Relaxed structures: F-43m ZnTe(111)A on P-3m1 SrZn2As2(0001)

4 cells of ZnTe(111)A on 4 of SrZn2As2(0001), with [1-10] along [11-20]; the film is strained by −2.3% and −2.3% in the plane and +1.5% along its normal. The learned potential PET-MAD placed the film on the substrate, for up to three pairs of terminations. DFT then relaxed up to 6 Å on each side of the interface, with the rest of the substrate held and the rest of the film rigid, and the same atoms of each slab alone.

The interface (32 As, 16 Sr, 28 Te and 60 Zn atoms), relaxed in r2SCAN+rVV10:
136
Lattice="8.4045 0 0 -4.2022 7.2785 0 0 0 64.8" pbc="T T F"
Zn 2.1 1.214 6.747
Zn 6.303 1.214 6.747
Zn -0.001 4.853 6.747
Zn 4.202 4.853 6.747
As -0.003 2.425 7.095
As 4.199 2.425 7.095
As -2.104 6.065 7.095
As 2.098 6.065 7.095
Sr 0 0.004 9.201
Sr 4.203 0.004 9.201
Sr -2.101 3.643 9.201
Sr 2.101 3.643 9.201
As 2.101 1.213 11.172
As 6.303 1.213 11.172
As 0 4.852 11.172
As 4.202 4.852 11.172
Zn 0 2.426 11.892
Zn 4.202 2.426 11.892
Zn -2.101 6.065 11.892
Zn 2.101 6.065 11.892
Zn 2.101 1.213 13.76
Zn 6.303 1.213 13.76
Zn 0 4.852 13.76
Zn 4.202 4.852 13.76
As 0 2.426 14.481
As 4.202 2.426 14.481
As -2.101 6.065 14.481
As 2.101 6.065 14.481
Sr 0 0 16.45
Sr 4.202 0 16.45
Sr -2.101 3.639 16.45
Sr 2.101 3.639 16.45
As 2.101 1.213 18.419
As 6.303 1.213 18.419
As 0 4.852 18.419
As 4.202 4.852 18.419
Zn 0 2.426 19.139
Zn 4.202 2.426 19.139
Zn -2.101 6.065 19.139
Zn 2.101 6.065 19.139
Zn 2.101 1.213 21.007
Zn 6.303 1.213 21.007
Zn 0 4.852 21.007
Zn 4.202 4.852 21.007
As 0 2.426 21.727
As 4.202 2.426 21.727
As -2.101 6.065 21.727
As 2.101 6.065 21.727
Sr 0 0 23.697
Sr 4.202 0 23.697
Sr -2.101 3.639 23.697
Sr 2.101 3.639 23.697
As 2.101 1.213 25.666
As 6.303 1.213 25.666
As 0 4.852 25.666
As 4.202 4.852 25.666
Zn 0 2.426 26.386
Zn 4.202 2.426 26.386
Zn -2.101 6.065 26.386
Zn 2.101 6.065 26.386
Zn 2.101 1.213 28.254
Zn 6.303 1.213 28.254
Zn 0 4.852 28.254
Zn 4.202 4.852 28.254
As 0.008 2.426 28.969
As 4.202 2.425 28.968
As -2.098 6.064 28.969
As 2.105 6.058 28.97
Sr -2.097 3.64 30.923
Sr 0.005 7.275 30.927
Sr 4.202 7.277 30.925
Sr 2.104 3.637 30.956
As 6.302 1.225 32.793
As 2.1 1.228 32.986
As 0.02 4.849 32.992
As 4.187 4.852 32.987
Zn -0.081 2.382 33.542
Zn 4.279 2.387 33.527
Zn -2.097 6.062 33.475
Zn 2.105 6.183 33.564
Zn 2.195 1.196 35.609
Zn 0.153 4.613 35.602
Zn 4.183 4.597 35.605
Te -0.101 2.137 36.332
Te 4.513 2.115 36.324
Te 2.172 6.048 36.329
Te -2.031 5.902 36.384
Zn 0.039 2.391 38.943
Zn 4.212 2.389 38.92
Zn -2.072 6.009 39.026
Zn 2.127 6.025 38.959
Te 2.133 3.595 39.877
Te 6.329 3.569 39.893
Te -4.175 7.238 39.895
Te 0.033 7.241 39.894
Zn 2.132 3.579 42.515
Zn 6.334 3.579 42.515
Zn 0.031 7.218 42.515
Zn 4.233 7.218 42.515
Te 2.131 1.152 43.453
Te 6.333 1.152 43.453
Te 0.03 4.791 43.453
Te 4.232 4.791 43.453
Zn 2.132 1.153 46.082
Zn 6.334 1.153 46.082
Zn 0.031 4.792 46.082
Zn 4.233 4.792 46.082
Te 0.03 2.365 47.02
Te 4.232 2.365 47.02
Te -2.071 6.004 47.02
Te 2.131 6.004 47.02
Zn 0.031 2.366 49.649
Zn 4.233 2.366 49.649
Zn -2.07 6.005 49.649
Zn 2.132 6.005 49.649
Te 2.131 3.578 50.587
Te 6.333 3.578 50.587
Te 0.03 7.217 50.587
Te 4.232 7.217 50.587
Zn 2.132 3.579 53.216
Zn 6.334 3.579 53.216
Zn 0.031 7.218 53.216
Zn 4.233 7.218 53.216
Te 2.131 1.153 54.048
Te 6.333 1.142 54.177
Te 0.039 4.796 54.178
Te 4.222 4.798 54.177
Zn 2.125 1.169 56.593
Zn 6.329 0.971 56.824
Zn 0.185 4.898 56.823
Zn 4.063 4.898 56.822
Zn 6.327 3.592 57.319
Te 0.095 2.329 57.882
Te 4.15 2.33 57.88
Te -2.082 6.106 57.88
Te 2.123 6.01 58.063

The strained slab of F-43m ZnTe(111)A alone (28 Te and 28 Zn atoms), relaxed in r2SCAN+rVV10:
56
Lattice="8.4045 0 0 -4.2022 7.2785 0 0 0 35.84" pbc="T T F"
Zn 2.151 1.34 7.019
Te -0.195 2.229 7.039
Te 4.511 2.201 7.039
Zn 0.179 4.702 7.018
Zn 4.078 4.676 7.018
Te 2.134 6.261 7.041
Te -2.072 6.002 7.099
Zn 4.26 2.346 9.676
Zn 0.03 2.35 9.677
Zn 2.142 6.006 9.678
Zn -2.063 5.997 9.767
Te 2.148 3.564 10.631
Te 6.348 3.56 10.672
Te 0.051 7.209 10.672
Te 4.236 7.212 10.673
Zn 2.142 3.566 13.286
Zn 6.345 3.566 13.286
Zn 0.041 7.206 13.286
Zn 4.243 7.206 13.286
Te 2.142 1.139 14.224
Te 6.344 1.139 14.224
Te 0.04 4.778 14.224
Te 4.243 4.778 14.224
Zn 2.142 1.14 16.853
Zn 6.345 1.14 16.853
Zn 0.041 4.779 16.853
Zn 4.243 4.779 16.853
Te 0.04 2.352 17.791
Te 4.243 2.352 17.791
Te -2.061 5.991 17.791
Te 2.142 5.991 17.791
Zn 0.041 2.353 20.42
Zn 4.243 2.353 20.42
Zn -2.06 5.992 20.42
Zn 2.142 5.992 20.42
Te 2.142 3.565 21.358
Te 6.344 3.565 21.358
Te 0.04 7.204 21.358
Te 4.243 7.204 21.358
Zn 2.142 3.566 23.987
Zn 6.345 3.566 23.987
Zn 0.041 7.206 23.987
Zn 4.243 7.206 23.987
Te 2.142 1.14 24.819
Te 6.343 1.129 24.948
Te 0.049 4.784 24.949
Te 4.233 4.785 24.948
Zn 2.136 1.156 27.364
Zn 6.339 0.958 27.595
Zn 0.195 4.885 27.594
Zn 4.073 4.885 27.593
Zn -2.067 3.58 28.09
Te 0.105 2.316 28.653
Te 4.161 2.317 28.65
Te -2.071 6.093 28.651
Te 2.133 5.997 28.834

The interface (32 As, 16 Sr, 28 Te and 60 Zn atoms), relaxed in r2SCAN+rVV10:
136
Lattice="8.4045 0 0 -4.2022 7.2785 0 0 0 67.2" pbc="T T F"
Zn 2.1 1.214 6.8
Zn 6.303 1.214 6.8
Zn -0.001 4.853 6.8
Zn 4.202 4.853 6.8
As -0.003 2.425 7.148
As 4.199 2.425 7.148
As -2.104 6.065 7.148
As 2.098 6.065 7.148
Sr 0 0.004 9.254
Sr 4.203 0.004 9.254
Sr -2.101 3.643 9.254
Sr 2.101 3.643 9.254
As 2.101 1.213 11.225
As 6.303 1.213 11.225
As 0 4.852 11.225
As 4.202 4.852 11.225
Zn 0 2.426 11.945
Zn 4.202 2.426 11.945
Zn -2.101 6.065 11.945
Zn 2.101 6.065 11.945
Zn 2.101 1.213 13.813
Zn 6.303 1.213 13.813
Zn 0 4.852 13.813
Zn 4.202 4.852 13.813
As 0 2.426 14.534
As 4.202 2.426 14.534
As -2.101 6.065 14.534
As 2.101 6.065 14.534
Sr 0 0 16.503
Sr 4.202 0 16.503
Sr -2.101 3.639 16.503
Sr 2.101 3.639 16.503
As 2.101 1.213 18.472
As 6.303 1.213 18.472
As 0 4.852 18.472
As 4.202 4.852 18.472
Zn 0 2.426 19.192
Zn 4.202 2.426 19.192
Zn -2.101 6.065 19.192
Zn 2.101 6.065 19.192
Zn 2.101 1.213 21.06
Zn 6.303 1.213 21.06
Zn 0 4.852 21.06
Zn 4.202 4.852 21.06
As 0 2.426 21.78
As 4.202 2.426 21.78
As -2.101 6.065 21.78
As 2.101 6.065 21.78
Sr 0 0 23.749
Sr 4.202 0 23.749
Sr -2.101 3.639 23.749
Sr 2.101 3.639 23.749
As 2.101 1.213 25.718
As 6.303 1.213 25.718
As 0 4.852 25.718
As 4.202 4.852 25.718
Zn 0 2.426 26.439
Zn 4.202 2.426 26.439
Zn -2.101 6.065 26.439
Zn 2.101 6.065 26.439
Zn 2.101 1.213 28.307
Zn 6.303 1.213 28.307
Zn 0 4.852 28.307
Zn 4.202 4.852 28.307
As -0.003 2.418 29.014
As 4.211 2.418 29.013
As -2.098 6.063 29.02
As 2.104 6.067 29.017
Sr 2.102 3.616 30.936
Sr 6.302 3.64 30.981
Sr -4.188 7.272 30.995
Sr -0.013 7.274 30.992
As 0.027 4.841 32.956
As 4.168 4.842 32.973
As 2.095 1.213 33.141
As 6.296 1.21 33.129
Zn 0.003 2.432 33.426
Zn 4.189 2.432 33.429
Zn 2.099 6.054 33.384
Zn -2.1 6.06 33.545
Te -2.071 4.65 35.844
Zn -0.27 5.142 37.632
Zn 4.54 5.145 37.635
Zn 6.307 1.239 38.513
Te 2.137 5.997 38.599
Zn 2.101 1.434 38.756
Te -0.06 2.72 38.95
Te 4.268 2.72 38.923
Te -2.063 6.266 39.228
Zn 2.117 6.198 41.433
Zn 0.019 2.595 41.589
Zn 4.216 2.595 41.573
Zn -2.084 6.234 41.763
Te 0.019 0.162 42.533
Te 4.221 0.162 42.533
Te -2.083 3.801 42.533
Te 2.12 3.801 42.533
Zn 0.019 0.163 45.162
Zn 4.222 0.163 45.162
Zn -2.082 3.802 45.162
Zn 2.12 3.802 45.162
Te 2.12 1.375 46.1
Te 6.322 1.375 46.1
Te 0.019 5.014 46.1
Te 4.221 5.014 46.1
Zn 2.121 1.376 48.729
Zn 6.323 1.376 48.729
Zn 0.019 5.015 48.729
Zn 4.222 5.015 48.729
Te 0.019 2.588 49.667
Te 4.221 2.588 49.667
Te -2.083 6.227 49.667
Te 2.12 6.227 49.667
Zn 0.019 2.589 52.296
Zn 4.222 2.589 52.296
Zn -2.082 6.229 52.296
Zn 2.12 6.229 52.296
Te 0.019 0.162 53.234
Te 4.221 0.162 53.234
Te -2.083 3.801 53.234
Te 2.12 3.801 53.234
Zn 0.027 0.178 55.858
Zn 4.198 0.18 55.859
Zn -2.088 3.81 55.855
Zn 2.114 3.794 55.859
Te 2.111 1.384 56.775
Te 6.314 1.368 56.805
Te 0.023 5.031 56.806
Te 4.202 5.029 56.807
Zn 2.107 1.392 59.389
Zn 6.308 1.921 59.36
Zn -0.454 4.763 59.363
Zn 4.675 4.76 59.366
Te 0.061 2.569 60.558
Te 4.153 2.57 60.559
Te -2.093 6.307 60.556

The strained slab of F-43m ZnTe(111)A alone (28 Te and 28 Zn atoms), relaxed in r2SCAN+rVV10:
56
Lattice="8.4045 0 0 -4.2022 7.2785 0 0 0 38.4" pbc="T T F"
Te -2.061 4.836 6.76
Zn 4.634 5.126 8.646
Zn -0.355 5.116 8.65
Zn 6.316 1.169 9.636
Te 2.143 5.93 9.644
Zn 2.114 1.444 9.835
Te -0.071 2.703 9.997
Te 4.3 2.707 9.973
Te -2.058 6.271 10.302
Zn 2.127 6.177 12.474
Zn 0.028 2.583 12.639
Zn 4.225 2.584 12.625
Zn -2.075 6.218 12.834
Te 0.028 0.148 13.588
Te 4.23 0.148 13.588
Te -2.073 3.787 13.588
Te 2.129 3.787 13.588
Zn 0.029 0.149 16.217
Zn 4.231 0.149 16.217
Zn -2.072 3.788 16.217
Zn 2.13 3.788 16.217
Te 2.129 1.361 17.155
Te 6.331 1.361 17.155
Te 0.028 5 17.155
Te 4.23 5 17.155
Zn 2.13 1.362 19.784
Zn 6.332 1.362 19.784
Zn 0.029 5.001 19.784
Zn 4.231 5.001 19.784
Te 0.028 2.574 20.722
Te 4.23 2.574 20.722
Te -2.073 6.213 20.722
Te 2.129 6.213 20.722
Zn 0.029 2.575 23.351
Zn 4.231 2.575 23.351
Zn -2.072 6.214 23.351
Zn 2.13 6.214 23.351
Te 0.028 0.148 24.289
Te 4.23 0.148 24.289
Te -2.073 3.787 24.289
Te 2.129 3.787 24.289
Zn 0.036 0.164 26.913
Zn 4.208 0.166 26.913
Zn -2.079 3.796 26.91
Zn 2.124 3.78 26.914
Te 2.121 1.37 27.829
Te 6.324 1.354 27.859
Te 0.033 5.017 27.86
Te 4.212 5.015 27.862
Zn 2.116 1.378 30.443
Zn 6.317 1.907 30.414
Zn -0.445 4.749 30.417
Zn 4.684 4.745 30.42
Te 0.07 2.555 31.613
Te 4.162 2.555 31.613
Te -2.084 6.293 31.61
